Relaxed structures: I4/m Ta4N5(001) on Im-3m W(100)

1 cell of Ta4N5(001) on 5 of W(100), with [010] along [02-1]; the film is strained by +3.1% and +3.1% in the plane and −1.6% along its normal. The learned potential PET-MAD placed the film on the substrate, for up to three pairs of terminations. DFT then relaxed up to 6 Å on each side of the interface, with the rest of the substrate held and the rest of the film rigid, and the same atoms of each slab alone.

The interface (30 N, 24 Ta and 40 W atoms), relaxed in r2SCAN+rVV10:
94
Lattice="3.1589 6.3177 0 -6.3177 3.1589 0 0 0 38.4" pbc="T T F"
W -1.573 1.579 7.493
W -4.732 4.738 7.493
W -1.573 4.738 7.493
W 1.586 4.738 7.493
W -1.573 7.897 7.493
W -6.315 3.159 8.888
W -3.156 3.159 8.888
W 0.002 3.159 8.888
W -3.156 6.318 8.888
W 0.002 6.318 8.888
W -1.579 1.58 10.539
W -4.738 4.738 10.539
W -1.579 4.738 10.539
W 1.58 4.738 10.539
W -1.579 7.897 10.539
W 0 0 12.082
W -3.159 3.159 12.082
W 0 3.159 12.082
W -3.159 6.318 12.082
W 0 6.318 12.082
W -1.583 1.582 13.682
W -4.739 4.735 13.682
W -1.578 4.743 13.682
W 1.584 4.737 13.682
W -1.579 7.898 13.686
W -3.164 3.162 15.247
W 0 3.16 15.249
W -3.153 6.316 15.247
W 0.004 6.324 15.247
W 3.156 6.312 15.247
W -1.579 1.577 16.87
W -4.734 4.738 16.869
W -1.584 4.74 16.87
W 1.58 4.743 16.87
W -1.579 7.898 16.87
W -0.001 3.161 18.346
W -3.164 3.175 18.382
W -3.153 6.305 18.381
W 0.016 6.323 18.383
W 3.143 6.314 18.382
Ta -1.553 1.664 20.243
Ta -1.503 4.712 20.242
Ta 1.554 4.658 20.239
Ta -4.819 4.768 20.238
N -3.147 3.21 20.414
N -3.173 6.271 20.414
N 0.046 6.311 20.413
N 3.107 6.331 20.417
N 0 3.161 20.484
N -1.612 1.462 22.43
N -4.629 4.707 22.424
N -1.687 4.774 22.429
N 1.608 4.861 22.426
Ta -0.12 6.38 22.445
Ta -3.208 3.04 22.463
Ta -6.196 3.102 22.456
Ta -3.119 6.435 22.468
N -1.583 7.898 22.496
Ta -1.532 1.756 24.536
Ta 1.538 4.563 24.534
Ta -1.445 4.696 24.538
Ta -4.883 4.784 24.535
N -0.001 3.163 24.555
N -3.164 3.271 24.563
N -3.154 6.208 24.565
N 0.111 6.277 24.561
N 3.043 6.352 24.565
Ta -3.186 3.012 26.64
Ta -3.139 6.464 26.639
N -1.581 7.897 26.629
N -1.622 1.455 26.655
Ta -6.154 3.13 26.651
N -4.599 4.713 26.659
N -1.719 4.768 26.658
N 1.617 4.876 26.655
Ta -0.166 6.351 26.651
N -0.003 3.158 28.719
Ta 1.484 4.579 28.75
N 0.054 6.314 28.742
N 3.105 6.327 28.741
Ta -1.492 1.734 28.752
N -3.173 3.203 28.762
Ta -1.437 4.63 28.759
Ta -4.885 4.845 28.764
N -3.145 6.282 28.758
Ta -0.013 0.164 30.688
Ta -3.206 2.984 30.701
Ta 0.031 6.154 30.688
Ta -3.138 6.462 30.699
N -4.591 4.605 30.911
N -1.701 4.901 30.899
N -1.586 7.906 30.929
N -1.668 1.469 30.958
N 1.674 4.849 30.951

The strained slab of I4/m Ta4N5(001) alone (30 N and 24 Ta atoms), relaxed in r2SCAN+rVV10:
54
Lattice="3.1589 6.3177 0 -6.3177 3.1589 0 0 0 24" pbc="T T F"
N 0.005 3.17 6.604
N -0.173 0.163 6.743
N -3.166 3.285 6.661
N -3.172 6.21 6.678
N 0.187 6.189 6.736
Ta -1.556 1.788 6.876
Ta 1.541 4.561 6.872
Ta -4.723 4.659 6.883
Ta -1.585 4.818 6.887
N -1.563 1.55 8.827
Ta -3.212 3.015 8.846
N -4.656 4.717 8.843
N -1.657 4.782 8.847
N 1.563 4.787 8.82
Ta -0.148 6.437 8.805
Ta -3.01 9.376 8.811
Ta -3.09 6.496 8.851
N -1.571 7.912 8.866
Ta -1.575 1.735 10.916
N 0.004 3.172 10.948
Ta 1.586 4.605 10.911
Ta -1.438 4.691 10.907
Ta -4.876 4.811 10.902
N -0.132 0.076 10.958
N -3.163 3.278 10.967
N -3.145 6.219 10.966
N 0.139 6.265 10.954
N -1.617 1.465 13.046
Ta -3.182 3.022 13.031
Ta -6.15 3.14 13.042
N -1.714 4.778 13.049
N 1.622 4.885 13.046
Ta -0.161 6.36 13.042
Ta -3.134 6.474 13.031
N -1.576 7.907 13.02
N -4.594 4.722 13.05
Ta -1.488 1.743 15.143
N 0.002 3.167 15.11
Ta 1.489 4.589 15.141
N -3.141 6.291 15.149
N 0.058 6.324 15.134
N 3.109 6.337 15.133
N -3.168 3.213 15.153
Ta -1.432 4.64 15.15
Ta -4.88 4.855 15.156
Ta -0.008 0.174 17.079
Ta -3.202 2.994 17.092
Ta 0.036 6.163 17.079
Ta -3.133 6.471 17.09
N -1.663 1.479 17.349
N -4.586 4.615 17.302
N -1.696 4.91 17.291
N 1.678 4.858 17.342
N -1.582 7.916 17.321
